Relaxed structures: I4/mmm Hf3Te2(001) on P-4m2 Ga2AsP(001) [zincblende (100)]

9 cells of Hf3Te2(001) on 8 of Ga2AsP(001), with [100] along [110]; the film is strained by +0.2% and +0.2% in the plane and +0.1% along its normal. The learned potential PET-MAD placed the film on the substrate, for up to three pairs of terminations. DFT then relaxed up to 6 Å on each side of the interface, with the rest of the substrate held and the rest of the film rigid, and the same atoms of each slab alone.

The interface (32 As, 64 Ga, 54 Hf, 32 P and 36 Te atoms), relaxed in r2SCAN+rVV10:
218
Lattice="7.8245 7.8245 0 -7.8245 7.8245 0 0 0 51.84" pbc="T T F"
Ga -0.003 5.868 6.779
Ga -3.915 9.78 6.779
Ga 3.91 9.78 6.779
Ga -0.003 13.692 6.779
P -1.734 1.958 6.894
P 1.727 1.96 6.896
P -5.646 5.87 6.894
P -2.185 5.872 6.896
P 2.179 5.87 6.894
P 5.64 5.872 6.896
P -1.734 9.783 6.894
P 1.727 9.784 6.896
Ga -1.958 3.914 8.322
Ga 1.952 3.914 8.325
Ga -5.87 7.826 8.322
Ga -1.961 7.826 8.325
Ga 1.954 7.826 8.322
Ga 5.864 7.826 8.325
Ga -1.958 11.738 8.322
Ga 1.952 11.738 8.325
As -0.003 0.003 9.785
As -3.915 3.915 9.785
As -0.002 3.91 9.786
As 3.909 3.915 9.785
As -3.914 7.822 9.786
As -0.003 7.827 9.785
As 3.91 7.822 9.786
As -0.002 11.735 9.786
Ga 0 1.956 11.21
Ga -3.912 5.868 11.21
Ga 0 5.868 11.21
Ga 3.912 5.868 11.21
Ga -3.912 9.781 11.21
Ga 0 9.781 11.21
Ga 3.912 9.781 11.21
Ga 0 13.693 11.21
P -1.956 1.956 12.551
P 1.956 1.956 12.551
P -5.868 5.868 12.551
P -1.956 5.868 12.551
P 1.956 5.868 12.551
P 5.868 5.868 12.551
P -1.956 9.781 12.551
P 1.956 9.781 12.551
Ga -1.956 3.912 13.893
Ga 1.956 3.912 13.893
Ga -5.868 7.824 13.893
Ga -1.956 7.824 13.893
Ga 1.956 7.824 13.893
Ga 5.868 7.824 13.893
Ga -1.956 11.737 13.893
Ga 1.956 11.737 13.893
As 0 0 15.332
As -3.912 3.912 15.332
As 0 3.912 15.332
As 3.912 3.912 15.332
As -3.912 7.824 15.332
As 0 7.824 15.332
As 3.912 7.824 15.332
As 0 11.737 15.332
Ga 0 1.956 16.771
Ga -3.912 5.868 16.771
Ga 0 5.868 16.771
Ga 3.912 5.868 16.771
Ga -3.912 9.781 16.771
Ga 0 9.781 16.771
Ga 3.912 9.781 16.771
Ga 0 13.693 16.771
P -1.956 1.956 18.112
P 1.956 1.956 18.112
P -5.868 5.868 18.112
P -1.956 5.868 18.112
P 1.956 5.868 18.112
P 5.868 5.868 18.112
P -1.956 9.781 18.112
P 1.956 9.781 18.112
Ga -1.956 3.912 19.454
Ga 1.956 3.912 19.454
Ga -5.868 7.824 19.454
Ga -1.956 7.824 19.454
Ga 1.956 7.824 19.454
Ga 5.868 7.824 19.454
Ga -1.956 11.737 19.454
Ga 1.956 11.737 19.454
As 0 0 20.893
As -3.912 3.912 20.893
As 0 3.912 20.893
As 3.912 3.912 20.893
As -3.912 7.824 20.893
As 0 7.824 20.893
As 3.912 7.824 20.893
As 0 11.737 20.893
Ga -0.001 1.953 22.325
Ga -3.928 5.869 22.319
Ga -0.002 5.868 22.317
Ga 3.928 5.869 22.317
Ga -3.914 9.78 22.331
Ga -0.001 9.783 22.323
Ga 3.913 9.781 22.331
Ga 0.001 13.693 22.343
P -1.971 5.868 23.632
P 1.969 5.868 23.627
P -5.863 5.87 23.686
P 5.864 5.87 23.683
P -5.875 9.768 23.666
P -1.951 9.79 23.663
P 1.951 9.791 23.662
P 5.874 9.77 23.666
Ga -1.961 3.922 24.984
Ga 1.959 3.922 24.979
Ga -1.963 7.814 24.983
Ga 1.961 7.814 24.977
Ga 5.855 7.822 25.047
Ga -1.97 11.739 25.04
Ga 1.972 11.738 25.043
Ga -5.855 7.822 25.052
As 0.002 4.261 26.484
As 0.003 7.483 26.482
As 3.874 8.138 26.543
As -3.946 11.415 26.537
As 3.944 11.414 26.543
As -3.877 8.138 26.55
As -0.002 12.038 26.575
As -0.003 15.354 26.587
Ga -0.001 1.988 26.782
Ga 0.001 9.757 26.761
Ga -3.803 5.863 26.914
Ga 3.802 5.863 26.889
Te -2.686 5.799 29.95
Te 2.535 5.799 29.946
Te -0.077 3.182 30.018
Te -5.299 8.406 29.993
Te -0.077 8.412 30.022
Te 5.148 8.406 29.998
Te -2.677 11.014 29.994
Te 2.525 11.015 29.989
Te -0.077 13.623 30.008
Hf -0.076 0.575 31.32
Hf -2.69 3.19 31.292
Hf 2.537 3.191 31.291
Hf -5.296 5.798 31.295
Hf -0.075 5.798 31.284
Hf 5.143 5.798 31.297
Hf -2.689 8.407 31.294
Hf 2.536 8.406 31.293
Hf -0.076 11.019 31.318
Hf -0.076 3.193 33.03
Hf -2.684 5.798 33.017
Hf 2.531 5.798 33.016
Hf -5.289 8.407 33.028
Hf -0.076 8.402 33.031
Hf 5.137 8.408 33.03
Hf -2.687 11.013 33.029
Hf 2.535 11.013 33.027
Hf -0.076 13.622 33.036
Hf -0.076 0.581 34.757
Hf -2.685 3.19 34.757
Hf 2.532 3.19 34.757
Hf -5.293 5.798 34.757
Hf -0.076 5.798 34.757
Hf 5.14 5.798 34.757
Hf -2.685 8.406 34.757
Hf 2.532 8.406 34.757
Hf -0.076 11.014 34.757
Te -0.078 3.188 36.068
Te -2.686 5.796 36.068
Te 2.53 5.796 36.068
Te -5.295 8.404 36.068
Te -0.078 8.404 36.068
Te 5.138 8.404 36.068
Te -2.687 11.012 36.068
Te 2.53 11.012 36.068
Te -0.078 13.62 36.068
Te -0.077 0.58 39.165
Te -2.685 3.188 39.165
Te 2.531 3.188 39.165
Te -5.293 5.796 39.165
Te -0.077 5.796 39.165
Te 5.139 5.796 39.165
Te -2.685 8.405 39.165
Te 2.531 8.405 39.165
Te -0.077 11.013 39.165
Hf -0.074 3.189 40.477
Hf -2.683 5.798 40.477
Hf 2.534 5.798 40.477
Hf -5.291 8.406 40.477
Hf -0.074 8.406 40.477
Hf 5.142 8.406 40.477
Hf -2.683 11.014 40.477
Hf 2.534 11.014 40.477
Hf -0.074 13.622 40.477
Hf -0.075 0.579 42.174
Hf -2.683 3.187 42.174
Hf 2.534 3.187 42.174
Hf -5.291 5.795 42.174
Hf -0.075 5.795 42.174
Hf 5.142 5.795 42.174
Hf -2.683 8.403 42.174
Hf 2.533 8.403 42.174
Hf -0.075 11.012 42.174
Hf -0.076 3.187 43.854
Hf -2.684 5.796 43.854
Hf 2.532 5.796 43.854
Hf -5.292 8.404 43.854
Hf -0.076 8.404 43.854
Hf 5.14 8.404 43.854
Hf -2.684 11.012 43.854
Hf 2.532 11.012 43.854
Hf -0.076 13.62 43.854
Te -0.076 0.578 45.174
Te -2.684 3.186 45.174
Te 2.533 3.186 45.174
Te -5.292 5.794 45.174
Te -0.076 5.794 45.174
Te 5.141 5.794 45.174
Te -2.684 8.402 45.174
Te 2.533 8.402 45.174
Te -0.076 11.011 45.174

The strained slab of I4/mmm Hf3Te2(001) alone (54 Hf and 36 Te atoms), relaxed in r2SCAN+rVV10:
90
Lattice="7.8245 7.8245 0 -7.8245 7.8245 0 0 0 28.8" pbc="T T F"
Te -0.076 3.19 6.795
Te -2.684 5.799 6.795
Te 2.532 5.799 6.795
Te -5.293 8.407 6.795
Te -0.076 8.407 6.795
Te 5.14 8.407 6.795
Te -2.684 11.015 6.795
Te 2.532 11.015 6.795
Te -0.076 13.623 6.795
Hf -0.076 0.582 8.11
Hf -2.684 3.19 8.11
Hf 2.532 3.191 8.11
Hf -5.293 5.799 8.11
Hf -0.076 5.799 8.11
Hf 5.14 5.799 8.11
Hf -2.684 8.407 8.11
Hf 2.532 8.407 8.11
Hf -0.076 11.015 8.11
Hf -0.076 3.19 9.821
Hf -2.685 5.799 9.821
Hf 2.532 5.799 9.821
Hf -5.293 8.407 9.821
Hf -0.076 8.407 9.821
Hf 5.14 8.407 9.821
Hf -2.685 11.015 9.821
Hf 2.532 11.015 9.821
Hf -0.076 13.623 9.821
Hf -0.076 0.582 11.541
Hf -2.685 3.191 11.541
Hf 2.532 3.191 11.541
Hf -5.293 5.799 11.541
Hf -0.076 5.799 11.541
Hf 5.14 5.799 11.541
Hf -2.685 8.407 11.541
Hf 2.532 8.407 11.541
Hf -0.076 11.015 11.541
Te -0.078 3.189 12.851
Te -2.687 5.797 12.851
Te 2.53 5.797 12.851
Te -5.295 8.405 12.851
Te -0.078 8.405 12.851
Te 5.138 8.405 12.851
Te -2.687 11.013 12.851
Te 2.53 11.013 12.851
Te -0.078 13.621 12.851
Te -0.077 0.581 15.949
Te -2.685 3.189 15.949
Te 2.531 3.189 15.949
Te -5.293 5.797 15.949
Te -0.077 5.797 15.949
Te 5.139 5.797 15.949
Te -2.685 8.405 15.949
Te 2.531 8.405 15.949
Te -0.077 11.014 15.949
Hf -0.074 3.19 17.26
Hf -2.683 5.798 17.26
Hf 2.534 5.798 17.26
Hf -5.291 8.407 17.26
Hf -0.074 8.407 17.26
Hf 5.142 8.407 17.26
Hf -2.683 11.015 17.26
Hf 2.534 11.015 17.26
Hf -0.074 13.623 17.26
Hf -0.075 0.58 18.957
Hf -2.683 3.188 18.957
Hf 2.533 3.188 18.957
Hf -5.291 5.796 18.957
Hf -0.075 5.796 18.957
Hf 5.142 5.796 18.957
Hf -2.683 8.404 18.957
Hf 2.534 8.404 18.957
Hf -0.075 11.012 18.957
Hf -0.076 3.188 20.638
Hf -2.684 5.796 20.638
Hf 2.532 5.796 20.638
Hf -5.292 8.405 20.638
Hf -0.076 8.405 20.638
Hf 5.14 8.405 20.638
Hf -2.684 11.013 20.638
Hf 2.532 11.013 20.638
Hf -0.076 13.621 20.638
Te -0.076 0.579 21.957
Te -2.684 3.187 21.957
Te 2.532 3.187 21.957
Te -5.292 5.795 21.957
Te -0.076 5.795 21.957
Te 5.141 5.795 21.957
Te -2.684 8.403 21.957
Te 2.532 8.403 21.957
Te -0.076 11.011 21.957

The interface (32 As, 64 Ga, 54 Hf, 32 P and 36 Te atoms), relaxed in r2SCAN+rVV10:
218
Lattice="7.8245 7.8245 0 -7.8245 7.8245 0 0 0 51.84" pbc="T T F"
Ga -1.956 3.915 6.8
Ga -5.868 7.827 6.8
Ga 1.956 7.827 6.8
Ga -1.956 11.74 6.8
As 0.32 3.918 6.913
As 3.591 3.916 6.919
As -3.592 7.83 6.913
As -0.322 7.828 6.919
As 4.232 7.83 6.913
As 7.503 7.828 6.919
As 0.32 11.743 6.913
As 3.591 11.741 6.919
Ga -0.001 1.961 8.442
Ga -3.913 5.873 8.442
Ga 0.001 5.872 8.445
Ga 3.911 5.873 8.442
Ga -3.911 9.784 8.445
Ga -0.001 9.785 8.442
Ga 3.913 9.784 8.445
Ga 0.001 13.697 8.445
P -1.954 1.963 9.819
P -5.866 5.875 9.819
P -1.957 5.862 9.819
P 1.959 5.875 9.819
P -5.869 9.774 9.819
P -1.954 9.788 9.819
P 1.955 9.774 9.819
P -1.957 13.686 9.819
Ga -1.956 3.912 11.15
Ga 1.956 3.912 11.15
Ga -5.868 7.824 11.15
Ga -1.956 7.824 11.15
Ga 1.956 7.824 11.15
Ga 5.868 7.824 11.15
Ga -1.956 11.737 11.15
Ga 1.956 11.737 11.15
As 0 0 12.589
As -3.912 3.912 12.589
As 0 3.912 12.589
As 3.912 3.912 12.589
As -3.912 7.824 12.589
As 0 7.824 12.589
As 3.912 7.824 12.589
As 0 11.737 12.589
Ga 0 1.956 14.028
Ga -3.912 5.868 14.028
Ga 0 5.868 14.028
Ga 3.912 5.868 14.028
Ga -3.912 9.781 14.028
Ga 0 9.781 14.028
Ga 3.912 9.781 14.028
Ga 0 13.693 14.028
P -1.956 1.956 15.369
P 1.956 1.956 15.369
P -5.868 5.868 15.369
P -1.956 5.868 15.369
P 1.956 5.868 15.369
P 5.868 5.868 15.369
P -1.956 9.781 15.369
P 1.956 9.781 15.369
Ga -1.956 3.912 16.711
Ga 1.956 3.912 16.711
Ga -5.868 7.824 16.711
Ga -1.956 7.824 16.711
Ga 1.956 7.824 16.711
Ga 5.868 7.824 16.711
Ga -1.956 11.737 16.711
Ga 1.956 11.737 16.711
As 0 0 18.15
As -3.912 3.912 18.15
As 0 3.912 18.15
As 3.912 3.912 18.15
As -3.912 7.824 18.15
As 0 7.824 18.15
As 3.912 7.824 18.15
As 0 11.737 18.15
Ga 0 1.956 19.589
Ga -3.912 5.868 19.589
Ga 0 5.868 19.589
Ga 3.912 5.868 19.589
Ga -3.912 9.781 19.589
Ga 0 9.781 19.589
Ga 3.912 9.781 19.589
Ga 0 13.693 19.589
P -1.956 1.956 20.93
P 1.956 1.956 20.93
P -5.868 5.868 20.93
P -1.956 5.868 20.93
P 1.956 5.868 20.93
P 5.868 5.868 20.93
P -1.956 9.781 20.93
P 1.956 9.781 20.93
Ga -1.954 3.912 22.267
Ga 1.956 3.916 22.275
Ga -5.87 7.824 22.253
Ga -1.939 7.824 22.266
Ga 1.957 7.824 22.28
Ga 5.851 7.824 22.268
Ga -1.959 11.737 22.268
Ga 1.955 11.735 22.272
As -0.004 3.928 23.708
As 3.916 3.93 23.708
As -3.908 7.826 23.664
As 0.006 7.821 23.724
As 3.907 7.821 23.727
As 7.819 7.825 23.669
As -0.006 11.726 23.702
As 3.917 11.723 23.7
Ga -0.006 1.946 25.12
Ga -3.906 5.88 25.11
Ga -3.91 9.771 25.114
Ga -0.01 13.705 25.119
Ga -0.013 5.872 25.191
Ga 3.926 5.872 25.197
Ga -0.016 9.777 25.175
Ga 3.93 9.777 25.178
P -5.865 6.124 26.504
P -5.867 9.514 26.508
P -1.928 2.19 26.571
P -1.995 5.652 26.573
P 1.953 6.059 26.625
P 1.955 9.58 26.6
P -1.987 10.013 26.563
P -1.92 13.477 26.583
Ga 1.954 3.868 26.822
Ga 1.958 11.767 26.78
Ga -2.062 7.834 26.925
Ga 5.971 7.835 26.951
Te -3.342 7.953 29.922
Te 7.085 7.953 29.928
Te 1.869 2.747 29.997
Te -0.731 5.346 29.977
Te 4.472 5.347 29.972
Te 1.87 7.954 29.983
Te -0.732 10.563 29.969
Te 4.473 10.562 29.964
Te 1.869 13.166 30.006
Hf -0.744 2.738 31.269
Hf -3.341 5.346 31.272
Hf 1.87 5.355 31.299
Hf -5.952 7.955 31.261
Hf -0.734 7.955 31.276
Hf 4.473 7.955 31.273
Hf -3.34 10.561 31.267
Hf 1.87 10.557 31.297
Hf -0.743 13.169 31.273
Hf 1.871 2.736 33.008
Hf -0.741 5.345 33.008
Hf 4.481 5.345 33.007
Hf -3.347 7.955 32.994
Hf 1.871 7.955 33.014
Hf 7.087 7.954 32.995
Hf -0.742 10.564 33.007
Hf 4.482 10.564 33.005
Hf 1.87 13.177 33.011
Hf -0.738 2.739 34.735
Hf -3.346 5.347 34.735
Hf 1.87 5.347 34.735
Hf -5.954 7.955 34.735
Hf -0.738 7.955 34.735
Hf 4.478 7.955 34.735
Hf -3.346 10.563 34.735
Hf 1.87 10.563 34.735
Hf -0.738 13.171 34.735
Te 1.868 2.737 36.046
Te -0.74 5.345 36.046
Te 4.476 5.345 36.046
Te -3.348 7.953 36.046
Te 1.868 7.953 36.046
Te 7.084 7.953 36.046
Te -0.74 10.561 36.046
Te 4.476 10.561 36.046
Te 1.868 13.169 36.046
Te -0.739 2.737 39.144
Te -3.347 5.345 39.144
Te 1.869 5.345 39.144
Te -5.955 7.953 39.144
Te -0.739 7.953 39.144
Te 4.478 7.953 39.144
Te -3.347 10.562 39.144
Te 1.869 10.562 39.144
Te -0.739 13.17 39.144
Hf 1.872 2.738 40.455
Hf -0.736 5.346 40.455
Hf 4.48 5.346 40.455
Hf -3.344 7.955 40.455
Hf 1.872 7.955 40.455
Hf 7.088 7.955 40.455
Hf -0.736 10.563 40.455
Hf 4.48 10.563 40.455
Hf 1.872 13.171 40.455
Hf -0.736 2.736 42.152
Hf -3.344 5.344 42.152
Hf 1.872 5.344 42.152
Hf -5.953 7.952 42.152
Hf -0.736 7.952 42.152
Hf 4.48 7.952 42.152
Hf -3.344 10.56 42.152
Hf 1.872 10.56 42.152
Hf -0.736 13.169 42.152
Hf 1.87 2.736 43.833
Hf -0.738 5.344 43.833
Hf 4.479 5.344 43.833
Hf -3.346 7.953 43.833
Hf 1.87 7.953 43.833
Hf 7.087 7.953 43.833
Hf -0.738 10.561 43.833
Hf 4.479 10.561 43.833
Hf 1.87 13.169 43.833
Te -0.737 2.735 45.152
Te -3.345 5.343 45.152
Te 1.871 5.343 45.152
Te -5.954 7.951 45.152
Te -0.737 7.951 45.152
Te 4.479 7.951 45.152
Te -3.345 10.559 45.152
Te 1.871 10.559 45.152
Te -0.737 13.168 45.152
